Relaxed surfaces of InNb3B4Mo (Immm)

Miller indices refer to the conventional cell with roughly a = 3.3 Å, b = 3.1 Å, c = 44.6 Å. A slab's termination, or an adsorbate's site, needn't be the most stable one. Unless it was free, the lattice is the bulk crystal's, which may come from another functional.

A (001) slab (8 B, 2 In, 2 Mo and 6 Nb atoms), relaxed in r2SCAN+rVV10:
18
Lattice="3.1196 0 0 0 3.2337 0 0 0 34.4952" pbc="T T F"
In 0 0 7.413
Nb 1.56 1.617 9.487
B 0 0 10.299
B 1.56 0 11.243
Mo 0 1.617 11.992
Nb 1.56 0 13.774
B 0 1.617 14.548
B 1.56 1.617 15.553
Nb 0 0 16.329
Nb 1.56 1.617 18.166
B 0 0 18.942
B 1.56 0 19.947
Nb 0 1.617 20.722
Mo 1.56 0 22.504
B 0 1.617 23.252
B 1.56 1.617 24.196
Nb 0 0 25.008
In 1.56 1.617 27.082

A (1 1 10) slab (48 B, 12 In, 12 Mo and 36 Nb atoms), relaxed in r2SCAN+rVV10 with the first 44 atoms held:
108
Lattice="4.4932 0 0 -0.4034 25.2103 0 0 0 28.1663" pbc="T T F"
Nb 2.085 5.146 11.627
Mo 3.168 7.902 11.744
B 4.17 15.618 11.821
B 4.332 5.891 11.998
B 4.09 21.319 12.148
B 4.251 11.591 12.325
Mo 0.76 19.308 12.401
Nb 0.922 9.497 12.537
Nb 1.843 22.064 12.518
In 2.166 2.279 12.709
Nb 2.005 12.285 12.67
B 3.007 19.979 12.735
B 3.168 10.188 12.881
B 3.088 16.022 13.275
B 3.249 6.231 13.421
In 4.09 23.931 13.447
Nb 4.251 13.925 13.486
Nb 4.413 4.146 13.638
Nb 0.841 16.713 13.619
Mo 1.002 6.902 13.755
B 2.005 14.619 13.831
B 2.166 4.891 14.008
B 1.924 20.319 14.158
B 2.085 10.592 14.336
Mo 3.088 18.308 14.412
Nb 3.249 8.497 14.548
Nb -0.323 21.064 14.529
In 0 1.279 14.719
Nb -0.161 11.285 14.68
B 0.841 18.979 14.745
B 1.002 9.189 14.892
B 0.922 15.022 15.285
B 1.083 5.232 15.431
Nb 2.085 12.926 15.496
In 1.924 22.931 15.457
Nb 2.247 3.146 15.648
Nb 3.168 15.714 15.629
Mo 3.33 5.903 15.765
B -0.161 13.619 15.841
B 0 3.892 16.019
B -0.242 19.319 16.168
B -0.081 9.592 16.346
Mo 0.922 17.308 16.422
Nb 2.005 20.064 16.539
B 0.767 9.355 7.561
Nb 1.902 7.287 7.716
Mo 2.993 9.874 7.922
B 4.208 8.005 7.963
B 4.095 13.69 8.361
Nb 0.768 11.558 8.522
Nb 1.832 14.326 8.607
In 2.044 4.527 8.66
B 3.007 12.298 8.654
B 2.929 18.095 9.339
B 3.107 8.287 9.473
Nb 4.098 15.952 9.483
Nb 4.274 6.235 9.561
B 1.849 16.68 9.64
Nb 0.672 18.691 9.585
Mo 0.846 8.937 9.826
In 4.42 0.639 9.864
B 2.014 6.911 9.997
B 1.797 22.109 10.165
B 1.919 12.661 10.293
Nb 3.077 10.556 10.495
Mo 2.927 20.224 10.504
Nb 4.002 22.931 10.517
In 4.325 3.376 10.569
B 0.658 20.909 10.592
Nb 4.165 13.323 10.655
B 0.835 11.233 10.851
B 0.753 17.046 11.246
B 0.922 7.225 11.428
Nb 1.917 14.956 11.437
In 1.779 24.791 11.469
Nb 3.005 17.703 11.627
Nb 1.085 7.508 16.54
In 2.31 0.419 16.697
Nb 2.173 10.254 16.729
B 3.168 17.985 16.738
B 3.337 8.165 16.92
B 3.255 13.977 17.315
Nb -0.075 11.887 17.511
Nb 0.088 2.279 17.649
B 3.432 4.302 17.575
In -0.235 21.834 17.597
Mo 1.162 4.986 17.662
Nb 1.012 14.655 17.671
B 2.171 12.549 17.874
B 2.293 3.102 18.001
B 2.076 18.299 18.169
Mo 3.244 16.273 18.34
In -0.33 24.571 18.302
B 2.24 8.531 18.526
Nb 3.418 6.519 18.581
Nb -0.184 18.976 18.605
Nb -0.008 9.258 18.684
B 0.982 16.924 18.693
B 1.16 7.115 18.827
B 1.082 12.912 19.512
In 2.046 20.683 19.506
Nb 2.258 10.885 19.559
Nb 3.322 13.652 19.645
B -0.005 11.52 19.805
Mo 1.097 15.337 20.244
B -0.118 17.205 20.203
Nb 2.188 17.923 20.451
B 3.323 15.855 20.606

A (114) slab (40 B, 10 In, 10 Mo and 30 Nb atoms), relaxed in r2SCAN+rVV10:
90
Lattice="4.4932 0 0 2.0852 23.0154 0 0 0 25.284" pbc="T T F"
B 2.1 18.565 7.532
Nb 4.323 19.369 7.672
B 3.253 14.475 7.755
Nb 5.49 15.11 7.837
B 4.414 9.976 7.919
Nb 2.155 10.648 7.993
In 2.14 21.439 7.991
B 1.093 5.58 8.257
B 5.49 17.496 8.285
Nb 4.421 12.443 8.422
B 2.174 13.172 8.386
Mo 3.263 16.818 8.352
In 4.557 1.396 8.524
Mo 3.314 6.173 8.475
B 3.336 8.7 8.545
Nb 1.095 7.963 8.628
Nb 2.211 3.571 8.915
B 4.523 4.4 8.999
B 4.421 18.271 9.686
B 5.565 13.942 9.863
Nb 2.174 19.054 9.865
B 2.238 9.488 10.052
Nb 3.323 14.656 10.066
In 4.44 21.119 10.148
Nb 4.484 10.215 10.229
B 3.414 5.031 10.37
Mo 5.571 16.376 10.405
Mo 1.147 5.78 10.542
In 2.354 0.983 10.642
Nb 2.238 11.976 10.574
B 3.346 17.121 10.597
Nb 3.402 7.521 10.791
B 4.493 12.707 10.762
Nb 4.595 3.083 11.05
B 1.158 8.26 10.955
B 2.328 3.884 11.237
B 2.244 17.799 11.858
Nb 4.485 18.652 12.04
B 3.401 13.463 12.097
B 4.572 9.021 12.298
Nb 5.647 14.201 12.257
In 2.255 20.73 12.419
B 1.242 4.584 12.535
Nb 2.318 9.752 12.451
Mo 3.425 15.937 12.609
Mo 3.476 5.326 12.675
B 5.659 16.679 12.749
Nb 4.583 11.511 12.833
In 0.153 0.534 12.865
Nb 1.254 7.062 13.027
B 2.329 12.243 12.986
Nb 2.416 2.611 13.244
B 3.5 7.801 13.187
B 4.657 3.464 13.426
B 4.573 17.379 14.047
Nb 2.306 18.181 14.234
B 1.25 13.003 14.329
B 2.408 8.556 14.522
Nb 3.499 13.743 14.493
In 4.548 20.28 14.642
B 3.556 4.142 14.687
Nb 4.663 9.288 14.71
Mo 5.754 15.483 14.742
Mo 1.33 4.887 14.879
B 3.487 16.232 14.914
In 2.461 0.144 15.136
Nb 2.417 11.049 15.055
Nb 3.579 6.607 15.218
B 4.663 11.775 15.232
Nb 0.234 2.21 15.419
B 1.336 7.321 15.421
B 2.48 2.992 15.597
B 2.378 16.864 16.285
Nb 4.69 17.692 16.369
B 3.565 12.563 16.739
Nb 1.313 13.3 16.656
Mo 3.587 15.09 16.809
In 2.344 19.867 16.76
Mo 3.638 4.445 16.932
B 4.727 8.091 16.898
Nb 2.48 8.82 16.862
B 1.411 3.768 16.999
B 5.808 15.683 17.027
Nb 4.746 10.615 17.291
In 2.353 22.84 17.293
Nb 1.411 6.153 17.447
B 2.487 11.287 17.365
B 3.648 6.789 17.529
Nb 2.578 1.894 17.612
B 0.308 2.698 17.752

A (118) slab (40 B, 10 In, 10 Mo and 30 Nb atoms), relaxed in r2SCAN+rVV10 with the first 36 atoms held:
90
Lattice="4.4932 0 0 1.9239 24.2939 0 0 0 25.4758" pbc="T T F"
B 3.168 10.054 10.697
Nb 5.334 16.618 10.892
Nb 4.251 13.828 10.991
B 1.924 20.255 11.131
In 2.166 2.158 11.18
B 2.005 14.548 11.277
Nb 4.17 21.029 11.439
B 3.249 6.155 11.562
Mo 3.088 18.272 11.55
Mo 1.002 6.852 11.839
B 5.334 18.969 11.827
Nb 4.413 4.095 11.951
B 2.085 10.576 12.113
In 1.924 22.966 12.21
B 2.166 4.869 12.259
Nb 4.332 11.296 12.399
Nb 3.249 8.506 12.498
B 5.415 15.07 12.693
B 1.002 9.224 12.783
Nb 3.168 15.788 12.978
Nb 2.085 12.998 13.077
B 4.251 19.425 13.217
In 4.493 1.328 13.266
B 4.332 13.718 13.363
Nb 2.005 20.199 13.525
B 1.083 5.325 13.648
Mo 5.415 17.442 13.637
Mo 3.33 6.022 13.925
B 3.168 18.139 13.914
Nb 2.247 3.265 14.037
B 4.413 9.746 14.199
B 4.493 4.039 14.345
In 4.251 22.136 14.296
Nb 2.166 10.466 14.485
Nb 1.083 7.676 14.584
B 3.249 14.24 14.779
B 3.099 7.931 7.554
Nb 4.227 5.86 7.913
Mo 0.83 8.478 7.871
B 1.933 12.326 7.998
B 2.043 6.622 8.072
Nb 4.166 12.979 8.197
Nb 3.102 10.212 8.34
B 5.342 10.96 8.393
In 4.425 0.328 8.533
B 5.26 16.797 8.593
Nb 3.001 17.416 8.787
Nb 1.933 14.673 8.925
In 4.386 3.113 8.984
B 4.178 15.409 9.022
B 4.122 20.873 9.083
Nb 1.841 21.719 9.366
B 0.946 7.035 9.552
Mo 5.258 19.027 9.58
B 2.989 19.711 9.61
Nb 2.108 4.986 9.804
Mo 3.169 7.722 9.84
B 4.247 11.461 10.007
B 4.342 5.732 10.197
In 4.11 23.642 10.16
Nb 2.005 12.147 10.311
Nb 0.913 9.384 10.379
B 3.086 15.914 10.583
B 3.331 8.38 14.893
Nb 5.504 14.91 15.097
Nb 4.412 12.146 15.164
In 2.307 0.652 15.316
B 2.075 18.562 15.279
B 2.17 12.833 15.469
Mo 3.248 16.571 15.636
Nb 4.309 19.308 15.672
B 3.428 4.583 15.865
Mo 1.159 5.267 15.896
B 5.471 17.259 15.923
Nb 4.576 2.575 16.11
B 2.295 3.421 16.393
B 2.239 8.885 16.454
In 2.031 21.181 16.492
Nb 4.484 9.621 16.551
Nb 3.416 6.878 16.688
B 1.157 7.497 16.883
In 1.992 23.966 16.943
B 1.075 13.334 17.083
Nb 3.315 14.082 17.136
Nb 2.251 11.315 17.279
B 4.374 17.672 17.404
B 4.484 11.968 17.478
Mo 5.587 15.816 17.605
Nb 2.19 18.434 17.563
B 3.318 16.363 17.922

A (116) slab (40 B, 10 In, 10 Mo and 30 Nb atoms), relaxed in r2SCAN+rVV10:
90
Lattice="4.4932 0 0 -0.242 23.5565 0 0 0 24.7199" pbc="T T F"
In 4.028 5.622 7.19
B 0.598 9.477 7.478
B 3.928 13.868 7.596
Nb 1.671 14.53 7.738
Mo 2.827 10.033 7.76
Nb 1.746 7.423 7.898
B 2.771 18.354 7.893
Nb 0.51 18.979 8.042
B 4.04 8.209 8.095
Nb 0.606 11.797 8.092
B 2.848 12.535 8.091
B 1.61 22.452 8.087
Nb 3.834 23.212 8.313
Nb 3.936 16.266 8.35
B 1.689 16.996 8.39
Mo 2.786 20.623 8.73
B 0.522 21.299 8.738
In 1.902 1.737 8.941
In 1.851 4.696 9.279
B 2.932 8.696 9.529
B 1.753 13.16 9.667
Mo 0.66 9.414 9.774
Nb 3.998 13.864 9.919
B 0.589 17.609 9.936
Nb 4.104 6.69 10.013
Nb 2.915 11.123 10.198
Nb 2.838 18.297 10.212
B 3.939 21.937 10.206
B 1.844 7.455 10.259
B 0.672 11.841 10.44
Nb 1.754 15.579 10.442
Nb 1.69 22.703 10.461
B 4.008 16.287 10.704
Mo 0.592 19.974 10.726
In 4.198 1.142 10.997
B 2.862 20.698 10.992
In 4.155 3.975 11.475
B 0.759 8.017 11.633
Mo 2.985 8.743 11.848
B 4.087 12.458 11.852
Nb 1.931 5.984 12.134
Nb 1.833 13.17 12.08
B 2.919 16.897 12.109
Nb 0.672 17.619 12.345
B 1.761 21.243 12.315
B 4.172 6.807 12.405
Nb 0.768 10.432 12.375
B 3.014 11.153 12.611
Nb 4.099 14.88 12.64
Nb 4.002 22.066 12.586
B 1.846 15.592 12.868
Mo 2.947 19.307 12.872
B 0.681 20.033 13.087
In 2.02 0.518 13.245
In 1.977 3.351 13.723
B 3.071 7.352 13.728
Mo 0.848 8.076 13.994
B 1.925 11.764 14.016
Nb 4.243 5.347 14.259
Nb 4.179 12.472 14.278
B 0.768 16.209 14.28
B 1.994 6.113 14.513
Nb 3.095 9.753 14.508
Nb 3.018 16.927 14.522
B 4.088 20.595 14.461
Nb 1.829 21.36 14.707
B 0.851 10.441 14.784
Nb 1.935 14.186 14.801
Mo 0.78 18.637 14.946
B 4.18 14.89 15.053
B 3.001 19.354 15.191
In 4.082 23.354 15.441
In 4.273 2.757 15.779
B 0.918 6.752 15.982
Mo 3.147 7.427 15.99
B 4.244 11.054 16.33
Nb 2.099 4.838 16.407
Nb 1.997 11.784 16.37
B 4.323 5.598 16.633
B 3.085 15.515 16.629
Nb 0.833 16.253 16.628
B 1.893 19.841 16.625
Nb 0.93 9.071 16.678
B 3.162 9.697 16.827
Nb 4.187 20.627 16.822
Nb 4.262 13.521 16.982
Mo 3.106 18.018 16.96
B 2.005 14.182 17.124
B 0.842 18.573 17.242
In 1.905 22.428 17.53

A (118) slab (40 B, 10 In, 10 Mo and 30 Nb atoms), relaxed in r2SCAN+rVV10 with the first 38 atoms held:
90
Lattice="4.4932 0 0 1.9239 24.2939 0 0 0 26.2402" pbc="T T F"
B 4.931 20.049 10.989
B 5.011 14.204 11.079
Nb 2.684 20.767 11.274
Nb 1.601 17.978 11.373
B 1.843 0.111 11.513
In 4.009 6.307 11.562
B 3.848 18.697 11.659
Nb 4.09 0.885 11.821
B 5.092 10.305 11.944
Mo 4.931 22.422 11.933
Mo 2.845 11.001 12.222
B 2.684 23.119 12.21
Nb 1.763 8.245 12.333
B 3.928 14.726 12.495
In 1.843 2.822 12.592
B 4.009 9.018 12.641
Nb 1.682 15.445 12.781
Nb 5.092 12.656 12.88
B 2.765 19.22 13.075
B 2.845 13.374 13.165
Nb 5.011 19.937 13.36
Nb 3.928 17.148 13.459
In 1.843 5.477 13.648
B 6.094 23.575 13.599
B 1.682 17.867 13.745
Nb 1.924 0.055 13.907
B 2.926 9.475 14.031
Mo 2.765 21.592 14.019
Mo 5.173 10.171 14.308
B 5.011 22.289 14.296
Nb 4.09 7.415 14.419
B 1.763 13.896 14.581
In 4.17 1.992 14.678
B 1.843 8.188 14.727
Nb 4.009 14.615 14.867
Nb 2.926 11.826 14.966
B 5.092 18.39 15.161
B 5.173 12.544 15.252
In 3.876 8.332 7.299
B 4.935 12.114 7.926
Nb 1.601 10.041 8.171
Mo 2.674 12.644 8.251
B 3.886 10.794 8.44
B 3.775 16.484 8.384
Nb 1.518 17.134 8.579
Nb 4.944 14.376 8.723
B 2.692 15.118 8.782
B 2.612 20.947 8.979
Nb 4.847 21.565 9.184
Nb 3.78 18.826 9.31
B 6.025 19.557 9.404
B 4.042 0.751 9.467
In 1.694 7.369 9.474
Nb 1.744 1.556 9.783
B 2.777 11.167 9.907
Mo 2.614 23.182 9.957
B 4.84 23.872 9.991
Nb 3.944 9.144 10.241
Mo 5.003 11.854 10.208
B 1.599 15.61 10.391
In 4.065 3.587 10.534
B 1.69 9.853 10.538
Nb 3.848 16.3 10.696
Nb 2.758 13.531 10.759
Nb 1.762 16.293 15.544
Nb 2.852 19.062 15.481
In 4.115 4.713 15.707
B 3.92 22.741 15.702
B 4.011 16.983 15.85
Mo 5.101 20.739 16.032
Nb 6.16 23.449 16
B 0.77 8.722 16.249
Mo 2.996 9.412 16.283
B 2.833 21.427 16.334
Nb 1.942 6.744 16.457
In 1.992 0.93 16.767
B 4.137 7.548 16.773
B 4.078 13.036 16.836
Nb 1.83 13.767 16.93
Nb 5.257 11.028 17.056
B 2.998 11.647 17.261
B 2.918 17.476 17.458
Nb 5.159 18.217 17.517
Nb 4.093 15.459 17.661
B 6.218 21.799 17.8
B 1.835 16.109 17.856
Mo 2.937 19.949 17.989
Nb 4.01 22.552 18.069
B 5.169 20.479 18.314
In 6.227 24.262 18.941

A (1 1 12) slab (48 B, 12 In, 12 Mo and 36 Nb atoms), relaxed in r2SCAN+rVV10 with the first 50 atoms held:
108
Lattice="4.4932 0 0 1.7625 26.287 0 0 0 28.6433" pbc="T T F"
Mo 0.841 9.208 11.63
B 2.005 7.184 11.729
B 2.926 18.338 11.849
Nb 4.09 16.231 11.899
In 4.332 3.528 12.162
Nb 5.173 19.001 12.245
B 1.843 16.896 12.296
Nb 3.088 10.738 12.543
B 1.924 12.842 12.491
In 3.928 26.211 12.625
B 0.841 11.401 12.938
Nb 4.17 13.507 12.888
B 1.763 22.555 13.058
Nb 2.085 5.319 13.231
B 0.922 7.414 13.174
Mo 2.926 20.53 13.157
B 5.173 21.174 13.542
Nb 4.009 23.269 13.485
Mo 3.168 8.058 13.558
B 4.332 6.033 13.657
Nb 1.924 15.081 13.827
B 5.253 17.187 13.777
In 2.166 2.378 14.09
B 4.17 15.746 14.224
Nb 3.007 17.85 14.173
B 4.251 11.692 14.419
Nb 0.922 9.587 14.471
In 1.763 25.06 14.553
Nb 2.005 12.357 14.816
B 3.168 10.251 14.866
B 4.09 21.404 14.986
B 3.249 6.264 15.102
Mo 5.253 19.38 15.085
Nb 4.413 4.168 15.158
Nb 1.843 22.119 15.413
Mo 1.002 6.907 15.486
B 3.007 20.023 15.469
B 2.166 4.883 15.585
B 3.088 16.037 15.705
Nb 4.251 13.93 15.755
In 4.493 1.227 16.018
Nb 5.334 16.7 16.101
B 2.005 14.595 16.152
B 2.085 10.541 16.347
Nb 3.249 8.437 16.398
In 4.09 23.909 16.481
Nb 4.332 11.206 16.744
B 1.002 9.1 16.794
B 1.924 20.254 16.914
Mo 3.088 18.229 17.013
Nb 4.072 8.904 7.562
B 2.935 10.981 7.569
B 1.882 9.603 7.86
Mo 5.163 11.466 7.968
In 4.212 6.08 8.283
Nb 2.937 13.101 8.698
B 1.772 15.237 8.703
B 5.179 13.826 8.885
Nb 4.005 15.85 9.001
Nb 1.945 7.723 9.317
B 0.777 9.767 9.393
B 4.18 8.355 9.811
Mo 3.01 10.389 9.792
Nb 1.775 17.399 9.997
B 5.099 19.548 10.004
B 4.02 18.107 10.21
In 2.009 4.889 10.274
Nb 2.843 20.123 10.309
B 4.087 14.059 10.548
Nb 5.245 11.949 10.588
In 4.412 0.947 11.012
B 3.003 12.594 10.994
Nb 1.841 14.692 10.961
B 3.974 23.501 11.15
Nb 4.253 6.491 11.316
B 3.085 8.563 11.26
Mo 5.094 21.592 11.337
B 2.824 22.278 11.47
Nb 1.663 24.308 11.571
Nb 2.265 3.129 17.072
B 1.104 5.16 17.173
Mo 3.327 5.846 17.306
Nb 4.169 20.946 17.327
B 5.337 18.874 17.384
B 4.448 3.936 17.493
In 2.247 0.204 17.631
B 5.419 14.843 17.649
Nb 2.088 12.746 17.683
B 4.335 13.378 18.095
Nb 3.177 15.488 18.055
Nb 1.086 7.314 18.334
B 4.402 9.331 18.433
In 1.919 22.548 18.369
B 3.323 7.889 18.639
Nb 2.154 10.039 18.646
B 4.242 19.083 18.832
Mo 5.411 17.048 18.852
B 3.151 17.67 19.25
Nb 1.984 19.715 19.326
Nb 4.417 11.588 19.642
B 3.243 13.612 19.759
B 2.157 12.2 19.94
Nb 0.991 14.337 19.945
In 4.209 21.358 20.36
Mo 3.258 15.972 20.676
B 2.046 17.834 20.784
B 5.487 16.456 21.075
Nb 4.35 18.534 21.081

A (112) slab (40 B, 10 In, 10 Mo and 30 Nb atoms), relaxed in r2SCAN+rVV10 with the first 30 atoms held:
90
Lattice="4.4932 0 0 -0.0807 22.6845 0 0 0 25.5949" pbc="T T F"
In 2.327 1.2 11.05
B 3.41 13.806 11.176
Nb 0.081 3.275 11.256
B 2.327 4.103 11.339
Nb 1.164 14.575 11.252
Mo 3.41 16.347 11.428
B 1.164 17.093 11.503
B 0.081 9.327 11.858
Nb 2.327 10.097 11.935
Nb 0.081 11.921 12.116
B 2.327 12.691 12.193
B 1.244 4.925 12.549
Mo 3.491 5.671 12.623
B 0.081 17.915 12.712
Nb 1.244 7.443 12.799
Nb 2.327 18.743 12.795
B 3.491 8.212 12.875
In 0.081 20.818 13.001
In 0.161 0.977 13.284
B 1.244 13.584 13.41
Nb 2.408 3.052 13.49
Nb 3.491 14.352 13.486
B 0.161 3.881 13.573
Mo 1.244 16.125 13.662
B 3.491 16.87 13.737
B 2.408 9.104 14.092
Nb 0.161 9.875 14.169
Nb 2.408 11.699 14.35
B 0.161 12.469 14.427
B 3.572 4.703 14.783
B 4.419 9.867 7.42
Nb 2.161 10.571 7.457
Nb 4.409 12.364 7.641
B 2.17 13.053 7.741
B 1.087 5.51 8.204
B 3.329 8.668 8.195
Nb 1.09 7.922 8.329
B -0.045 18.202 8.336
Mo 3.309 6.119 8.364
Nb 2.156 19.033 8.406
In -0.042 21.12 8.494
B 1.081 14.079 8.764
In 0.036 1.408 8.886
Nb 3.33 14.753 9.016
Nb 2.21 3.582 9.058
B 0.024 4.4 9.058
B 3.325 17.193 9.143
Mo 1.082 16.553 9.304
B 2.239 9.59 9.591
Nb -0.006 10.352 9.695
Nb 2.246 12.135 9.877
B 0.001 12.906 9.937
B 3.416 5.167 10.364
Mo 1.15 5.929 10.455
Nb 3.4 7.693 10.525
B 2.252 18.125 10.493
B 1.156 8.458 10.611
Nb -0.003 18.943 10.593
In 2.262 21.013 10.699
Mo 1.33 5.488 14.859
B 2.407 17.689 14.948
Nb 3.578 7.243 15.009
B 1.33 7.999 15.132
Nb 0.149 18.487 15.058
In 2.389 20.589 15.258
In 2.468 0.796 15.615
Nb 0.241 2.876 15.701
B 3.58 13.339 15.659
Nb 1.332 14.108 15.707
B 2.482 3.68 15.793
Mo 3.576 15.844 15.84
B 1.317 16.611 15.917
Nb 2.489 9.627 16.415
B 0.234 8.913 16.49
Nb 0.241 11.483 16.591
B 2.479 12.163 16.838
Mo 3.644 5.281 16.955
B 1.417 4.608 17.105
B 0.213 17.373 17.227
Nb 2.507 18.179 17.238
Nb 1.412 7.039 17.266
B 3.651 7.684 17.281
In 0.191 20.402 17.396
In 0.27 0.703 17.824
B 1.397 13.206 17.848
Nb 2.584 2.796 17.901
Nb 3.654 13.891 17.923
Mo 1.419 15.641 17.916
B 0.302 3.632 17.955
B 3.638 16.27 18.1

A (112) slab (40 B, 10 In, 10 Mo and 30 Nb atoms), relaxed in r2SCAN+rVV10:
90
Lattice="4.4932 0 0 -0.0807 22.6845 0 0 0 25.6677" pbc="T T F"
In 4.372 2.355 7.16
Nb 2.07 4.182 7.604
B 0.92 14.585 7.597
B 4.361 4.986 7.749
Nb 3.158 15.26 7.664
Mo 0.895 16.962 8.046
B 3.17 17.62 8.007
B 2.078 10.137 8.188
Nb 4.323 10.804 8.2
B 4.338 13.353 8.344
Nb 2.09 12.629 8.471
B 3.247 5.808 8.75
Mo 1.004 6.398 9.016
B 1.005 8.918 8.953
Nb 3.252 8.222 9.076
B 2.1 18.501 9.093
Nb 4.301 19.281 9.276
In 2.177 1.755 9.384
In 2.139 21.545 9.611
Nb 4.419 3.808 9.82
B 3.225 14.256 9.772
B 2.181 4.619 9.86
Nb 0.985 14.997 9.884
Mo 3.229 16.708 10.122
B 1.003 17.469 10.213
B 4.41 9.846 10.359
Nb 2.16 10.59 10.466
Nb 4.402 12.373 10.658
B 2.16 13.116 10.774
B 1.106 5.443 11.073
Mo 3.327 6.195 11.138
Nb 1.081 7.97 11.298
B 3.336 8.712 11.364
B 4.404 18.305 11.381
Nb 2.172 19.145 11.421
In 0.01 1.44 11.693
In -0.062 21.239 11.718
Nb 2.246 3.543 11.989
B 1.065 14 12.034
B 0.007 4.408 12.085
Nb 3.316 14.745 12.124
Mo 1.061 16.503 12.313
B 3.315 17.254 12.398
B 2.251 9.594 12.637
Nb -0.007 10.339 12.718
Nb 2.254 12.123 12.95
B -0.004 12.869 13.031
B 3.424 5.208 13.27
Mo 1.185 5.959 13.355
Nb 3.424 7.717 13.544
B 1.182 8.463 13.633
B 2.239 18.055 13.583
Nb 0.001 18.919 13.679
In 2.309 1.223 13.95
In 2.237 21.022 13.974
Nb 0.074 3.318 14.247
B 2.336 4.157 14.287
B 3.404 13.75 14.303
Nb 1.166 14.492 14.369
Mo 3.413 16.267 14.529
B 1.141 17.019 14.595
B 0.086 9.346 14.894
Nb 2.337 10.089 15.01
Nb 0.087 11.873 15.202
B 2.33 12.617 15.309
B 1.243 4.993 15.455
Mo 3.511 5.754 15.546
Nb 1.261 7.465 15.784
B 0.066 17.844 15.807
Nb 2.321 18.654 15.848
B 3.514 8.207 15.896
In 0.108 0.917 16.057
In 0.069 20.708 16.284
Nb 2.438 3.181 16.391
B 0.147 3.961 16.575
Nb 3.487 14.24 16.592
B 1.241 13.545 16.715
Mo 1.242 16.065 16.652
B 3.493 16.654 16.917
Nb 0.156 9.834 17.197
B 2.402 9.109 17.323
Nb 2.417 11.658 17.467
B 0.169 12.325 17.479
Mo 1.351 5.5 17.621
B 3.57 4.842 17.661
B 2.379 17.476 17.919
Nb 3.582 7.202 18.003
B 1.327 7.877 18.071
Nb 0.176 18.28 18.063
In 2.368 20.108 18.508

A (013) slab (32 B, 8 In, 8 Mo and 24 Nb atoms), relaxed in r2SCAN+rVV10 with the first 32 atoms held:
72
Lattice="3.2337 0 0 -1.6169 23.053 0 0 0 28.2887" pbc="T T F"
Nb 0 11.421 11.667
B 1.617 19.43 11.735
Nb 1.617 4.391 11.803
B 0 6.124 12.162
B 0 13.973 12.197
In 1.617 22.287 12.327
Nb 1.617 15.717 12.558
Nb 0 8.602 12.676
In 0 2.032 12.907
B 1.617 10.346 13.038
B 1.617 18.195 13.072
Nb 0 19.929 13.431
B 0 4.889 13.499
Nb 1.617 12.899 13.567
Mo 1.617 6.542 13.842
B 0 14.644 13.929
B 1.617 9.042 14.36
Mo 0 17.145 14.447
Nb 0 10.788 14.722
B 1.617 18.797 14.789
Nb 1.617 3.758 14.858
B 0 5.491 15.217
B 0 13.34 15.251
In 1.617 21.654 15.382
Nb 1.617 15.084 15.613
Nb 0 7.969 15.731
In 0 1.399 15.962
B 1.617 9.713 16.092
B 1.617 17.562 16.126
Nb 0 19.295 16.486
B 0 4.256 16.554
Nb 1.617 12.265 16.621
B 0 6.347 7.547
Mo 1.617 7.766 7.885
B 1.617 10.407 8.333
Nb 0 12.013 8.599
Nb 1.617 5.129 8.729
B 0 6.846 9.221
B 0 14.696 9.216
In 1.617 22.832 9.394
Nb 1.617 16.302 9.505
In 0 2.722 9.637
Nb 0 9.298 9.584
B 1.617 11.051 9.995
B 1.617 18.757 10.129
Nb 1.617 13.552 10.43
Nb 0 20.419 10.364
B 0 5.523 10.461
Mo 1.617 7.185 10.831
B 0 15.327 10.884
B 1.617 9.698 11.308
Mo 0 17.755 11.389
Mo 1.617 5.931 16.9
B 0 13.989 16.981
B 1.617 8.359 17.405
Mo 0 16.501 17.457
B 1.617 18.163 17.828
Nb 1.617 3.267 17.925
Nb 0 10.135 17.859
B 0 4.929 18.159
B 0 12.635 18.294
Nb 1.617 14.388 18.705
In 1.617 20.964 18.651
Nb 0 7.384 18.784
In 0 0.854 18.895
B 1.617 8.99 19.073
B 1.617 16.84 19.067
Nb 0 18.557 19.56
Nb 1.617 11.673 19.69
B 0 13.279 19.955
Mo 0 15.92 20.404
B 1.617 17.339 20.742

A (107) slab (32 B, 8 In, 8 Mo and 24 Nb atoms), relaxed in r2SCAN+rVV10 with the first 32 atoms held:
72
Lattice="3.1196 0 0 1.5598 25.2515 0 0 0 28.228" pbc="T T F"
B 3.12 2.604 11.71
B 3.12 24.178 11.745
Nb 3.12 9.569 11.835
In 1.56 16.727 11.864
B 1.56 23.339 12.166
Nb 3.12 4.922 12.357
Mo 1.56 11.886 12.482
Mo 3.12 0.321 12.855
Nb 1.56 7.285 12.981
B 1.56 14.119 13.171
Nb 1.56 2.638 13.502
In 1.56 20.731 13.474
B 1.56 9.603 13.627
B 3.12 13.281 13.592
Nb 3.12 23.32 13.984
B 1.56 4.955 14.149
B 3.12 8.702 14.079
Nb 3.12 15.588 14.244
B 1.56 0.376 14.636
B 3.12 4.053 14.601
Nb 3.12 11.019 14.726
In 1.56 18.177 14.754
B 1.56 24.789 15.057
Nb 3.12 6.371 15.247
Mo 1.56 13.335 15.373
Mo 3.12 1.771 15.746
Nb 1.56 8.734 15.871
B 1.56 15.569 16.062
Nb 1.56 4.087 16.393
In 1.56 22.181 16.364
B 1.56 11.053 16.518
B 3.12 14.73 16.483
B 1.56 11.19 7.609
B 3.12 10.514 7.946
B 1.56 6.608 7.994
B 3.12 5.901 8.317
Nb 3.12 12.676 8.42
Nb 3.12 8.13 8.857
In 1.56 15.114 9.036
Nb 3.12 3.413 9.502
Mo 1.56 10.452 9.692
Nb 1.56 5.746 10.075
Mo 1.56 24.179 10.155
B 1.56 12.701 10.295
Nb 1.56 1.154 10.626
B 1.56 8.137 10.671
B 3.12 11.865 10.703
In 1.56 19.419 10.72
B 3.12 7.261 11.127
Nb 3.12 21.94 11.109
B 1.56 3.49 11.226
Nb 3.12 14.148 11.394
Nb 3.12 24.76 16.834
B 3.12 10.166 17.002
B 1.56 6.396 17.101
Nb 3.12 16.968 17.119
B 1.56 1.792 17.525
In 1.56 19.489 17.508
B 3.12 5.52 17.557
Nb 3.12 12.502 17.602
B 3.12 0.955 17.933
Mo 1.56 14.729 18.073
Nb 3.12 7.911 18.153
Mo 3.12 3.204 18.535
Nb 1.56 10.243 18.726
In 1.56 23.794 19.192
Nb 1.56 5.527 19.371
Nb 1.56 0.98 19.808
B 1.56 7.756 19.911
B 3.12 7.048 20.234
B 1.56 3.142 20.282
B 3.12 2.467 20.619
